Relaxed structures from a DFT study of B on N's site in free-standing monolayer h-BN

They can include metastable forms and reference structures, such as a clean host or a free molecule. Learned potentials proposed many of the starting structures, and made any amorphous part.

A slab (B82N80, charge +1, net moment 1 μB), relaxed in HSE06:
162
Lattice="22.4557 0 0 -11.2278 19.4472 0 0 0 16" pbc="T T F"
N 11.233 3.603 7.433
B 9.989 4.327 7.433
N 9.989 5.766 7.417
B 8.744 6.488 7.427
B 11.234 6.486 7.429
N 8.741 7.927 7.414
N 11.234 7.926 7.436
B 7.494 8.648 7.428
B 9.988 8.646 7.427
N 7.489 10.086 7.425
N 9.986 10.086 7.446
B 6.24 10.803 7.441
B 8.737 10.802 7.444
N 6.235 12.242 7.45
B 9.978 0.001 7.502
B 12.468 -0.001 7.474
N 9.983 1.441 7.474
N 12.472 1.44 7.461
N 14.958 1.438 7.541
B 8.744 2.166 7.503
B 11.228 2.163 7.451
B 13.713 2.163 7.492
N 8.743 3.605 7.468
N 13.723 3.602 7.49
B 7.504 4.331 7.51
B 12.477 4.325 7.453
N 7.497 5.769 7.469
N 12.481 5.764 7.452
N 14.973 5.763 7.55
B 6.256 6.494 7.507
B 13.725 6.485 7.499
N 6.247 7.93 7.463
N 13.727 7.924 7.508
B 12.48 8.645 7.479
B 5.001 8.652 7.495
N 2.495 10.083 7.55
N 4.993 10.087 7.464
N 12.48 10.085 7.506
B 3.743 10.803 7.492
B 11.232 10.802 7.494
N 1.243 12.241 7.533
N 3.739 12.242 7.474
N 8.734 12.243 7.479
N 11.23 12.244 7.544
B 2.49 12.961 7.496
B 4.986 12.959 7.464
B 7.482 12.954 7.481
B 9.98 12.956 7.542
N -0.006 14.403 7.53
N 2.488 14.401 7.486
N 4.983 14.4 7.481
N 7.476 14.394 7.529
B 1.24 15.122 7.5
B 3.734 15.119 7.486
B 6.227 15.112 7.527
N -1.254 16.565 7.54
N 1.24 16.563 7.489
N 3.734 16.561 7.501
B -0.007 17.285 7.502
B 2.485 17.282 7.49
N -0.005 18.726 7.483
N 2.487 18.724 7.49
B 3.727 19.444 7.535
B 7.49 0.004 7.618
N 7.498 1.445 7.584
B 16.191 2.162 7.624
N 6.259 3.611 7.614
N 16.213 3.601 7.626
B 14.965 4.325 7.551
N 5.01 5.776 7.611
B 16.215 6.485 7.612
N 3.753 7.935 7.575
N 16.22 7.922 7.604
B -4.991 8.644 7.643
B 2.502 8.648 7.608
B 14.972 8.644 7.56
N -4.99 10.082 7.631
N 0 10.079 7.628
N 14.973 10.084 7.576
B -6.237 10.804 7.612
B -3.743 10.803 7.638
B -1.249 10.802 7.626
B 1.246 10.802 7.57
B 13.725 10.803 7.559
N -6.239 12.246 7.632
N -3.745 12.244 7.628
N -1.251 12.241 7.592
N 13.724 12.245 7.603
B -7.485 12.964 7.644
B -4.992 12.966 7.64
B -2.498 12.964 7.605
B -0.004 12.962 7.552
B 12.476 12.959 7.609
N -2.501 14.405 7.595
N 9.977 14.398 7.618
B -3.746 15.127 7.632
B -1.253 15.124 7.555
B 8.72 15.098 7.614
N -3.749 16.57 7.637
N 6.225 16.556 7.582
B -2.499 17.287 7.578
B 4.975 17.277 7.554
N -2.498 18.728 7.559
N 4.977 18.721 7.586
N 17.434 1.434 7.719
B 6.268 2.173 7.663
B 5.027 4.344 7.698
B 17.45 4.326 7.715
N 17.465 5.761 7.692
B 3.77 6.506 7.656
B 18.708 6.486 7.744
N -3.741 7.919 7.698
N -1.243 7.915 7.748
N 1.253 7.923 7.706
B -2.494 8.641 7.701
B 0.004 8.644 7.697
N -2.495 10.079 7.655
N -7.488 14.408 7.701
N -4.996 14.409 7.66
N 12.474 14.403 7.691
B -6.24 15.128 7.707
B 11.224 15.107 7.712
B 13.722 15.118 7.747
N 8.71 16.537 7.713
B -4.99 17.29 7.706
B 7.462 17.261 7.69
N -4.991 18.733 7.716
B 6.207 19.438 7.693
B 5.005 0.011 7.829
N 5.027 1.453 7.809
N 18.703 3.598 7.841
N -2.494 5.76 7.849
N 2.525 5.793 7.802
B -1.243 6.484 7.845
B 1.267 6.494 7.82
N -6.245 16.575 7.757
N 11.219 16.554 7.842
N 7.46 18.711 7.778
B 18.648 2.162 7.853
N 3.787 3.629 7.893
B 19.937 4.336 7.928
N 0.013 5.756 7.932
N -8.736 16.566 7.854
B 9.947 17.223 7.854
B -7.485 17.29 7.853
B 12.473 17.257 7.934
N -7.489 18.743 7.942
N 19.89 1.422 8.014
B 3.82 2.192 7.971
B 2.562 4.379 7.968
N 9.926 18.663 8.024
B 8.679 19.412 7.952
B 2.52 0.021 8.123
N -1.249 3.603 8.103
B 0.035 4.34 8.114
N -9.985 18.719 8.116
N 2.591 1.477 8.235
B 21.031 2.2 8.188
N 1.328 3.676 8.233
B 11.164 19.273 8.213
B 1.442 2.283 8.468
B 0.073 1.466 8.586

A slab (B82N80), relaxed in HSE06:
162
Lattice="22.4557 0 0 -11.2278 19.4472 0 0 0 16" pbc="T T F"
N 9.981 5.762 7.347
N 12.475 5.762 7.346
B 11.228 6.483 7.335
N 8.733 7.923 7.347
N 11.228 7.923 7.326
N 13.723 7.923 7.346
B 9.981 8.643 7.335
B 12.475 8.643 7.335
N 9.98 10.083 7.347
N 12.476 10.083 7.347
B 9.98 -0.001 7.422
B 12.476 -0.001 7.421
N 9.982 1.44 7.405
N 12.474 1.44 7.405
B 8.737 2.161 7.432
B 11.228 2.16 7.388
B 13.719 2.161 7.431
N 8.735 3.601 7.406
N 11.228 3.601 7.365
N 13.721 3.601 7.405
B 7.489 4.323 7.446
B 9.981 4.322 7.368
B 12.475 4.322 7.368
B 14.966 4.323 7.444
N 7.488 5.763 7.41
N 14.968 5.764 7.409
B 6.241 6.485 7.446
B 8.734 6.483 7.363
B 13.722 6.483 7.362
B 16.215 6.485 7.445
N 6.239 7.925 7.406
N 16.217 7.925 7.406
B -4.992 8.646 7.431
B 4.992 8.646 7.432
B 7.486 8.644 7.368
B 14.97 8.644 7.368
N -4.99 10.085 7.405
N 4.99 10.085 7.405
N 7.485 10.084 7.366
N 14.971 10.084 7.366
B -6.237 10.804 7.388
B -3.742 10.804 7.421
B 3.742 10.804 7.421
B 6.237 10.804 7.388
B 8.733 10.803 7.369
B 11.228 10.803 7.363
B 13.723 10.803 7.369
N -6.236 12.244 7.406
N -3.742 12.245 7.413
N -1.247 12.244 7.423
N 1.247 12.244 7.423
N 3.742 12.245 7.413
N 6.236 12.244 7.405
N 8.732 12.242 7.406
N 11.228 12.242 7.411
N 13.724 12.242 7.407
B -7.483 12.961 7.432
B -4.989 12.965 7.422
B -2.495 12.965 7.419
B 0 12.965 7.419
B 2.495 12.965 7.418
B 4.99 12.965 7.421
B 7.483 12.961 7.432
B 9.98 12.96 7.446
B 12.476 12.96 7.446
N -2.495 14.406 7.423
N 0 14.405 7.412
N 2.495 14.406 7.423
B -1.247 15.126 7.419
B 1.248 15.126 7.419
N -1.248 16.566 7.423
N 1.248 16.566 7.423
B 0 17.286 7.418
N 0 18.726 7.413
B 7.486 0 7.51
B 14.97 0 7.508
N 7.492 1.44 7.496
N 14.964 1.44 7.494
N 6.246 3.604 7.536
N 16.21 3.604 7.534
N 4.997 5.768 7.536
N 17.459 5.768 7.535
N -3.746 7.929 7.495
N 3.746 7.929 7.496
B -2.495 8.644 7.509
B 2.495 8.644 7.51
N -2.494 10.084 7.454
N 0 10.083 7.479
N 2.494 10.083 7.454
B -1.247 10.804 7.451
B 1.247 10.804 7.451
N -7.481 14.399 7.497
N -4.99 14.406 7.455
N 4.99 14.406 7.454
N 7.481 14.399 7.495
N 9.979 14.397 7.536
N 12.477 14.397 7.537
B -6.237 15.125 7.51
B -3.743 15.126 7.452
B 3.743 15.126 7.451
B 6.237 15.125 7.509
N -3.743 16.567 7.48
N 3.744 16.567 7.478
B -2.495 17.286 7.452
B 2.496 17.286 7.451
B 4.99 17.286 7.55
N -2.496 18.726 7.454
N 2.496 18.726 7.453
B 6.251 2.163 7.573
B 16.205 2.163 7.57
B 5.002 4.329 7.611
B 17.453 4.329 7.609
B 3.751 6.493 7.572
B 18.705 6.493 7.571
N -1.247 7.923 7.584
N 1.247 7.923 7.584
B 0 8.644 7.551
B 8.728 15.113 7.572
B 11.228 15.112 7.611
B 13.728 15.113 7.573
N -6.238 16.566 7.585
N 6.238 16.566 7.583
B -4.99 17.286 7.552
N -4.99 18.727 7.585
N 4.991 18.727 7.583
B 4.994 0 7.706
B 17.461 0 7.704
N 5.014 1.442 7.701
N 17.442 1.442 7.698
N -2.508 5.782 7.699
N 2.508 5.782 7.7
B -1.25 6.486 7.705
B 1.25 6.486 7.706
N -8.722 16.545 7.701
N 8.723 16.545 7.699
B -7.483 17.282 7.707
B 7.484 17.282 7.704
N 3.764 3.614 7.779
N 18.691 3.614 7.777
N 0 5.762 7.821
N 11.228 16.541 7.779
N -7.485 18.727 7.822
N 7.485 18.727 7.82
B 3.785 2.17 7.854
B 18.671 2.17 7.852
B 2.525 4.354 7.854
B 19.931 4.354 7.853
B 9.967 17.245 7.854
B 12.489 17.245 7.855
B 0 4.333 8.045
B -8.723 19.442 8.046
B 8.723 19.442 8.044
N 2.565 1.458 8.111
N 19.891 1.458 8.109
N -1.297 3.653 8.11
N 1.297 3.653 8.111
N -9.96 18.658 8.112
N 9.96 18.658 8.11
B 1.385 2.24 8.362
B 21.071 2.24 8.362
B 11.228 19.289 8.362
B 0 1.441 8.674

A slab (B82N80, charge +2), relaxed in HSE06:
162
Lattice="22.4557 0 0 -11.2278 19.4472 0 0 0 16" pbc="T T F"
B 12.471 -0.002 7.448
N 12.473 1.44 7.44
B 11.229 2.164 7.433
N 11.231 3.602 7.421
B 9.988 4.324 7.422
B 12.475 4.323 7.433
N 7.493 5.767 7.45
N 9.985 5.764 7.408
N 12.478 5.764 7.429
B 8.739 6.485 7.415
B 11.232 6.486 7.412
N 6.243 7.928 7.444
N 8.738 7.925 7.402
N 11.232 7.925 7.413
B 7.491 8.648 7.412
B 9.987 8.644 7.407
B 12.477 8.643 7.443
N 4.992 10.087 7.44
N 7.488 10.085 7.407
N 9.984 10.084 7.42
B 6.241 10.803 7.418
B 8.734 10.802 7.42
N 3.74 12.243 7.443
N 6.236 12.242 7.424
N 8.733 12.242 7.447
B 4.987 12.961 7.435
B 7.483 12.959 7.45
N 2.492 14.404 7.449
N 4.986 14.402 7.447
B 9.982 0 7.474
B 14.963 0 7.494
N 7.495 1.443 7.547
N 9.983 1.441 7.454
N 14.962 1.44 7.503
B 8.74 2.162 7.481
B 13.718 2.162 7.464
N 8.74 3.604 7.453
N 13.722 3.603 7.461
B 7.497 4.329 7.485
B 14.966 4.326 7.51
N 14.971 5.764 7.507
B 6.251 6.49 7.481
B 13.726 6.484 7.463
N 3.75 7.933 7.537
N 13.726 7.924 7.465
N 16.219 7.925 7.545
B 4.996 8.649 7.469
B 14.972 8.646 7.504
N 2.495 10.084 7.51
N 12.479 10.084 7.461
N 14.973 10.084 7.512
B -6.238 10.803 7.544
B 1.246 10.803 7.525
B 3.743 10.806 7.461
B 11.23 10.804 7.455
B 13.727 10.803 7.501
N -1.249 12.244 7.534
N 1.246 12.243 7.489
N 11.23 12.242 7.498
N 13.725 12.243 7.541
B -2.497 12.964 7.543
B -0.002 12.966 7.502
B 2.494 12.963 7.458
B 9.982 12.957 7.499
N -2.497 14.406 7.536
N -0.003 14.404 7.484
N 7.48 14.396 7.492
B -1.248 15.125 7.505
B 1.243 15.123 7.461
B 3.739 15.124 7.451
B 6.234 15.118 7.486
N -1.251 16.566 7.496
N 1.244 16.565 7.454
N 3.739 16.564 7.464
N 6.232 16.561 7.534
B -2.498 17.286 7.532
B -0.003 17.287 7.466
B 2.492 17.284 7.456
B 4.982 17.281 7.511
N -2.496 18.727 7.52
N -0.002 18.726 7.455
N 2.491 18.725 7.457
N 4.983 18.724 7.538
B 7.488 0.004 7.573
B 6.261 2.168 7.612
B 16.198 2.163 7.575
N 6.253 3.608 7.571
N 16.212 3.604 7.578
B 5.015 4.336 7.643
N 5.004 5.773 7.568
N 17.463 5.765 7.639
B 3.761 6.502 7.608
B 16.214 6.485 7.561
N -3.742 7.925 7.632
B -4.989 8.645 7.577
B -2.495 8.643 7.641
B 0.003 8.646 7.644
B 2.501 8.646 7.565
N -4.989 10.084 7.561
N -2.494 10.082 7.592
N 0 10.082 7.576
B -3.742 10.806 7.569
B -1.246 10.803 7.568
N -6.236 12.245 7.56
N -3.743 12.245 7.557
B -7.484 12.964 7.574
B -4.988 12.965 7.569
B 12.476 12.958 7.555
N -7.484 14.404 7.631
N -4.992 14.408 7.593
N 9.979 14.396 7.569
N 12.477 14.399 7.633
B -6.239 15.126 7.641
B -3.744 15.129 7.57
B 8.723 15.103 7.567
N -3.746 16.568 7.58
B -4.988 17.288 7.647
B 7.473 17.271 7.635
B 6.221 19.443 7.636
N 5.018 1.448 7.735
N 17.441 1.438 7.651
B 17.453 4.327 7.664
N 2.517 5.787 7.737
B -3.749 6.492 7.689
N -1.244 7.92 7.695
N 1.251 7.924 7.656
B -8.728 15.114 7.687
B 11.225 15.108 7.66
N 8.717 16.541 7.65
N -6.241 16.571 7.695
N -4.99 18.731 7.66
N 7.472 18.718 7.727
B 4.999 0.006 7.763
B 18.661 2.166 7.79
N 3.776 3.622 7.813
N 18.7 3.605 7.792
N -2.501 5.773 7.815
B -1.244 6.486 7.8
B 1.259 6.491 7.763
N 11.224 16.548 7.795
N -8.728 16.554 7.812
B 9.957 17.233 7.798
B -7.484 17.288 7.799
B 3.801 2.185 7.888
B 19.932 4.345 7.897
B 2.547 4.367 7.895
N 0.009 5.76 7.877
B 12.479 17.248 7.898
N -7.487 18.736 7.878
B 8.696 19.422 7.921
N 19.897 1.435 7.973
N 9.941 18.664 7.991
B 2.515 0.012 8.06
N -1.264 3.622 8.054
B 0.023 4.338 8.058
N -9.974 18.698 8.062
N 2.578 1.471 8.165
B 21.052 2.209 8.179
N 1.318 3.666 8.172
B 11.184 19.28 8.21
B 1.422 2.268 8.439
B 0.043 1.455 8.598

A slab (B82N80, charge -1, net moment 1 μB), relaxed in r2SCAN+rVV10:
162
Lattice="22.4948 0 0 -11.2474 19.4811 0 0 0 16" pbc="T T F"
B 9.997 -0.001 7.288
B 12.499 -0.001 7.289
N 9.999 1.442 7.285
N 12.497 1.442 7.286
B 8.747 2.163 7.309
B 11.248 2.163 7.279
B 13.748 2.163 7.31
N 8.749 3.607 7.298
N 11.248 3.607 7.271
N 13.746 3.607 7.3
B 7.495 4.327 7.331
B 9.997 4.327 7.275
B 12.499 4.327 7.276
B 15 4.327 7.332
N 7.499 5.772 7.306
N 9.998 5.772 7.264
N 12.497 5.772 7.265
N 14.996 5.772 7.308
B 6.245 6.492 7.328
B 8.746 6.492 7.274
B 11.248 6.493 7.258
B 13.749 6.492 7.276
B 16.25 6.492 7.33
N -3.749 7.94 7.346
N 3.75 7.94 7.345
N 6.248 7.938 7.292
N 8.748 7.937 7.261
N 11.248 7.937 7.252
N 13.747 7.937 7.263
N 16.247 7.938 7.294
B -4.996 8.658 7.303
B -2.496 8.655 7.348
B 2.497 8.655 7.347
B 4.997 8.658 7.302
B 7.496 8.658 7.27
B 9.997 8.659 7.255
B 12.498 8.659 7.256
B 14.999 8.658 7.271
N -4.998 10.103 7.278
N -2.498 10.102 7.3
N 0 10.102 7.313
N 2.498 10.102 7.299
N 4.998 10.103 7.276
N 7.498 10.102 7.263
N 9.998 10.102 7.26
N 12.498 10.102 7.261
N 14.998 10.102 7.264
B -6.247 10.824 7.271
B -3.747 10.822 7.281
B -1.249 10.821 7.294
B 1.249 10.821 7.294
B 3.748 10.822 7.28
B 6.247 10.824 7.27
B 8.747 10.825 7.269
B 11.248 10.825 7.272
B 13.748 10.825 7.27
N -6.247 12.266 7.278
N -3.748 12.266 7.271
N -1.249 12.266 7.271
N 1.25 12.266 7.271
N 3.748 12.266 7.27
N 6.247 12.266 7.277
N 8.747 12.266 7.292
N 11.248 12.266 7.303
N 13.748 12.266 7.293
B -7.497 12.99 7.303
B -4.998 12.989 7.282
B -2.499 12.988 7.27
B 0 12.987 7.268
B 2.499 12.988 7.27
B 4.999 12.989 7.281
B 7.498 12.99 7.303
B 9.998 12.991 7.327
B 12.498 12.991 7.327
N -7.495 14.428 7.347
N -4.998 14.431 7.302
N -2.499 14.431 7.273
N 0 14.43 7.264
N 2.499 14.431 7.273
N 4.998 14.431 7.302
N 7.496 14.428 7.346
B -3.75 15.153 7.297
B -1.25 15.152 7.27
B 1.25 15.152 7.27
B 3.75 15.153 7.297
N -3.749 16.595 7.319
N -1.249 16.594 7.276
N 1.25 16.594 7.276
N 3.749 16.595 7.319
B -2.501 17.316 7.3
B 0 17.316 7.276
B 2.501 17.316 7.3
N -2.499 18.758 7.307
N 0 18.758 7.278
N 2.5 18.758 7.308
B 7.494 -0.001 7.354
B 15.001 -0.001 7.355
N 7.502 1.442 7.351
N 14.993 1.442 7.353
B 6.249 2.162 7.419
B 16.247 2.162 7.42
N 6.252 3.608 7.397
N 16.243 3.608 7.399
N 5.001 5.775 7.395
N 17.494 5.775 7.397
B -3.747 6.494 7.416
B 3.747 6.494 7.414
N -1.248 7.937 7.403
N 1.249 7.937 7.403
B 0 8.655 7.374
N 9.997 14.427 7.394
N 12.499 14.427 7.394
B -8.746 15.153 7.415
B -6.249 15.156 7.35
B 6.25 15.156 7.35
B 8.747 15.153 7.415
N -6.248 16.596 7.407
N 6.248 16.596 7.407
B -5.001 17.318 7.379
B 5.002 17.318 7.38
N -4.999 18.758 7.408
N 4.999 18.758 7.41
B 4.993 0 7.519
B 17.502 0 7.52
N 5.012 1.442 7.519
N 17.483 1.442 7.52
B 4.996 4.327 7.463
B 17.499 4.327 7.465
N -2.505 5.784 7.516
N 2.506 5.784 7.515
B -1.246 6.488 7.515
B 1.247 6.488 7.515
B 11.248 15.156 7.462
N -8.741 16.584 7.517
N 8.741 16.584 7.517
B -7.501 17.322 7.518
B 7.502 17.322 7.518
N 3.762 3.615 7.609
N 18.733 3.615 7.61
N 0 5.772 7.618
N 11.248 16.58 7.608
N -7.498 18.759 7.621
N 7.498 18.759 7.622
B 3.76 2.163 7.672
B 18.735 2.163 7.674
B -2.503 4.34 7.672
B 2.503 4.34 7.671
B -9.99 17.308 7.671
B 9.991 17.308 7.672
B 2.494 0.003 7.847
B 20.001 0.003 7.848
B 0 4.323 7.846
N 2.549 1.454 7.916
N 19.947 1.453 7.917
N -1.283 3.645 7.915
N 1.284 3.645 7.914
N -9.982 18.712 7.916
N 9.982 18.712 7.916
B 1.33 2.211 8.255
B 21.165 2.211 8.256
B 11.248 19.388 8.256
B 0 1.443 8.748

A slab (B82N80, charge -1, net moment 1 μB), relaxed in HSE06:
162
Lattice="22.4557 0 0 -11.2278 19.4472 0 0 0 16" pbc="T T F"
B 11.228 6.482 7.248
N 11.228 7.923 7.241
B 9.98 8.644 7.247
B 12.476 8.644 7.247
B 9.979 -0.001 7.282
B 12.477 -0.001 7.282
N 9.981 1.439 7.279
N 12.475 1.439 7.279
B 8.732 2.159 7.309
B 11.228 2.159 7.27
B 13.724 2.159 7.309
N 8.733 3.6 7.297
N 11.228 3.6 7.262
N 13.722 3.6 7.297
B 7.482 4.319 7.337
B 9.979 4.32 7.269
B 12.477 4.32 7.268
B 14.974 4.319 7.336
N 7.486 5.762 7.309
N 9.98 5.762 7.256
N 12.476 5.762 7.256
N 14.97 5.762 7.308
B 6.234 6.481 7.336
B 8.731 6.481 7.27
B 13.725 6.481 7.27
B 16.222 6.481 7.335
N 6.237 7.924 7.296
N 8.732 7.923 7.255
N 13.723 7.923 7.255
N 16.219 7.924 7.295
B -4.988 8.643 7.307
B 4.988 8.643 7.308
B 7.483 8.643 7.268
B 14.973 8.643 7.267
N -4.989 10.085 7.277
N -2.494 10.084 7.303
N 0 10.084 7.318
N 2.494 10.084 7.303
N 4.989 10.085 7.278
N 7.484 10.084 7.26
N 9.98 10.084 7.255
N 12.476 10.084 7.254
N 14.971 10.084 7.26
B -6.236 10.805 7.268
B -3.741 10.803 7.28
B -1.247 10.802 7.294
B 1.247 10.802 7.294
B 3.741 10.803 7.28
B 6.236 10.805 7.269
B 8.732 10.806 7.267
B 11.228 10.807 7.269
B 13.724 10.806 7.266
N -6.236 12.245 7.277
N -3.742 12.245 7.266
N -1.247 12.245 7.265
N 1.247 12.245 7.265
N 3.742 12.245 7.267
N 6.236 12.245 7.277
N 8.732 12.245 7.295
N 11.228 12.244 7.307
N 13.724 12.245 7.295
B -7.484 12.967 7.307
B -4.99 12.967 7.28
B -2.495 12.965 7.264
B 0 12.964 7.259
B 2.495 12.965 7.264
B 4.99 12.967 7.28
B 7.484 12.967 7.307
B 9.98 12.969 7.335
B 12.476 12.969 7.334
N -4.989 14.406 7.303
N -2.495 14.406 7.265
N 0 14.405 7.252
N 2.495 14.406 7.265
N 4.989 14.406 7.304
B -3.743 15.127 7.295
B -1.248 15.126 7.26
B 1.248 15.126 7.26
B 3.743 15.127 7.295
N -3.742 16.566 7.319
N -1.247 16.566 7.266
N 1.248 16.566 7.266
N 3.742 16.566 7.319
B -2.497 17.286 7.296
B 0 17.286 7.265
B 2.497 17.286 7.295
N -2.495 18.726 7.305
N 0 18.726 7.268
N 2.496 18.726 7.304
B 7.481 -0.001 7.361
B 14.975 -0.001 7.361
N 7.489 1.439 7.36
N 14.967 1.439 7.359
B 6.238 2.159 7.437
B 16.218 2.159 7.436
N 6.242 3.602 7.414
N 16.214 3.602 7.413
N 4.993 5.765 7.413
N 17.463 5.765 7.412
B -3.741 6.484 7.434
B 3.741 6.484 7.436
N -3.743 7.927 7.358
N -1.246 7.923 7.421
N 1.247 7.923 7.422
N 3.743 7.927 7.359
B -2.492 8.64 7.359
B 0 8.64 7.388
B 2.492 8.64 7.36
N -7.482 14.403 7.358
N 7.482 14.403 7.358
N 9.979 14.402 7.412
N 12.477 14.402 7.411
B -8.731 15.126 7.434
B -6.239 15.13 7.36
B 6.239 15.13 7.36
B 8.731 15.126 7.434
N -6.237 16.567 7.423
N 6.237 16.567 7.423
B -4.993 17.288 7.39
B 4.993 17.288 7.39
N -4.99 18.726 7.423
N 4.99 18.726 7.423
B 4.985 0 7.544
B 17.471 0 7.543
N 5.005 1.44 7.547
N 17.451 1.44 7.545
B 4.988 4.32 7.486
B 17.468 4.32 7.484
N -2.502 5.775 7.544
N 2.502 5.775 7.545
B -1.244 6.478 7.542
B 1.245 6.478 7.543
B 11.228 15.129 7.484
N -8.725 16.554 7.544
N 8.725 16.554 7.544
B -7.487 17.291 7.543
B 7.488 17.291 7.543
N 3.757 3.609 7.64
N 18.699 3.61 7.638
N 11.228 16.55 7.638
B 3.756 2.159 7.706
B 18.7 2.159 7.704
B -2.5 4.334 7.704
B 2.501 4.334 7.705
N 0 5.763 7.651
B -9.972 17.276 7.704
B 9.972 17.276 7.703
N -7.484 18.726 7.652
N 7.484 18.726 7.651
B 2.491 0.002 7.881
B 19.965 0.002 7.88
N 19.908 1.451 7.949
B 0 4.317 7.881
N 9.963 18.676 7.949
N 2.548 1.451 7.951
N -1.283 3.642 7.95
N 1.283 3.642 7.951
N -9.963 18.676 7.95
B 1.331 2.209 8.282
B 21.124 2.209 8.28
B 11.228 19.35 8.28
B 0 1.44 8.759

A slab (B82N80, charge -2), relaxed in r2SCAN+rVV10:
162
Lattice="22.4948 0 0 -11.2474 19.4811 0 0 0 16" pbc="T T F"
B 0 12.987 7.145
N 0 14.43 7.134
B -1.25 15.152 7.145
B 1.251 15.152 7.144
B 9.995 -0.002 7.19
B 12.5 -0.002 7.189
N 9.998 1.441 7.201
N 12.498 1.441 7.199
B 8.742 2.161 7.239
B 11.248 2.161 7.198
B 13.753 2.161 7.236
N 8.747 3.606 7.238
N 11.248 3.606 7.199
N 13.748 3.606 7.235
B 9.994 4.325 7.211
B 12.501 4.325 7.21
N 9.997 5.771 7.203
N 12.498 5.771 7.201
B 8.742 6.49 7.218
B 11.248 6.492 7.195
B 13.753 6.49 7.215
N 6.246 7.937 7.234
N 8.747 7.937 7.2
N 11.248 7.937 7.187
N 13.749 7.937 7.198
N 16.249 7.937 7.231
B -4.992 8.655 7.233
B 4.992 8.655 7.235
B 7.493 8.657 7.206
B 9.996 8.659 7.191
B 12.499 8.659 7.19
B 15.002 8.657 7.204
N -4.997 10.102 7.193
N -2.498 10.102 7.204
N 0 10.103 7.212
N 2.498 10.102 7.205
N 4.997 10.102 7.195
N 7.497 10.102 7.191
N 9.997 10.103 7.194
N 12.498 10.103 7.193
N 14.998 10.102 7.19
B -6.245 10.824 7.188
B -3.746 10.821 7.185
B -1.248 10.82 7.188
B 1.249 10.82 7.189
B 3.746 10.821 7.186
B 6.246 10.824 7.189
B 8.747 10.828 7.2
B 11.248 10.83 7.207
B 13.749 10.828 7.199
N -6.247 12.267 7.189
N -3.748 12.267 7.163
N -1.249 12.266 7.152
N 1.249 12.266 7.152
N 3.748 12.267 7.164
N 6.247 12.267 7.189
N 8.747 12.268 7.223
N 11.248 12.268 7.243
N 13.748 12.268 7.222
B -7.498 12.995 7.225
B -4.998 12.991 7.182
B -2.499 12.988 7.154
B 2.499 12.988 7.154
B 4.999 12.991 7.182
B 7.498 12.995 7.225
N -4.997 14.432 7.199
N -2.498 14.431 7.151
N 2.499 14.43 7.15
N 4.998 14.432 7.198
B -3.75 15.154 7.185
B 3.751 15.154 7.184
N -3.748 16.594 7.209
N -1.249 16.594 7.153
N 1.25 16.594 7.152
N 3.748 16.594 7.208
B -2.502 17.317 7.188
B 0 17.316 7.156
B 2.503 17.317 7.187
N -2.499 18.758 7.206
N 0 18.758 7.169
N 2.5 18.758 7.204
N 7.499 1.44 7.283
N 14.996 1.44 7.28
B 7.488 4.323 7.283
B 15.007 4.323 7.279
N 7.496 5.771 7.258
N 14.999 5.771 7.254
B 6.238 6.488 7.281
B 16.257 6.488 7.278
N -3.747 7.938 7.28
N -1.248 7.939 7.327
N 1.248 7.939 7.328
N 3.747 7.938 7.282
B -2.493 8.652 7.269
B 0 8.653 7.29
B 2.494 8.652 7.27
B 9.998 13 7.266
B 12.497 13 7.267
N -7.496 14.432 7.27
N 7.496 14.432 7.269
N 9.997 14.432 7.342
N 12.499 14.432 7.342
B -6.251 15.16 7.261
B 6.251 15.16 7.26
N -6.246 16.596 7.32
N 6.246 16.596 7.318
B -5.003 17.319 7.285
B 5.004 17.319 7.283
N -4.998 18.757 7.325
N 4.998 18.757 7.322
B -3.757 19.479 7.27
B 3.757 19.479 7.268
B 6.237 2.158 7.369
B 16.258 2.158 7.365
N 6.249 3.606 7.359
N 16.247 3.606 7.355
B 4.983 4.32 7.437
B 17.513 4.32 7.433
N 4.997 5.773 7.358
N 17.498 5.773 7.355
B -3.738 6.487 7.366
B 3.738 6.487 7.369
B -8.748 15.165 7.355
B 8.749 15.165 7.354
B 11.248 15.171 7.421
B -7.503 17.328 7.447
B 7.504 17.328 7.446
B 4.987 -0.001 7.453
B 17.508 -0.001 7.45
N 5.006 1.44 7.468
N 17.489 1.44 7.465
N -2.5 5.78 7.467
N 2.5 5.78 7.469
B -1.242 6.484 7.455
B 1.243 6.484 7.456
N -8.742 16.591 7.457
N 8.742 16.591 7.456
B 3.736 2.152 7.638
B 18.759 2.152 7.635
N 3.757 3.612 7.589
N 18.738 3.612 7.586
B -2.482 4.323 7.637
B 2.482 4.323 7.639
N 0 5.776 7.56
N 11.248 16.586 7.575
B -9.994 17.334 7.628
B 9.994 17.334 7.628
N -7.495 18.757 7.554
N 7.495 18.757 7.552
B 2.485 0.008 7.785
B 20.01 0.008 7.784
B 0 4.313 7.79
N 2.535 1.446 7.869
N 19.96 1.446 7.868
N -1.27 3.636 7.87
N 1.27 3.636 7.871
N -9.983 18.727 7.865
N 9.983 18.727 7.864
B 1.28 2.181 8.275
B 21.214 2.182 8.274
B 11.247 19.444 8.271
B 0 1.441 8.866
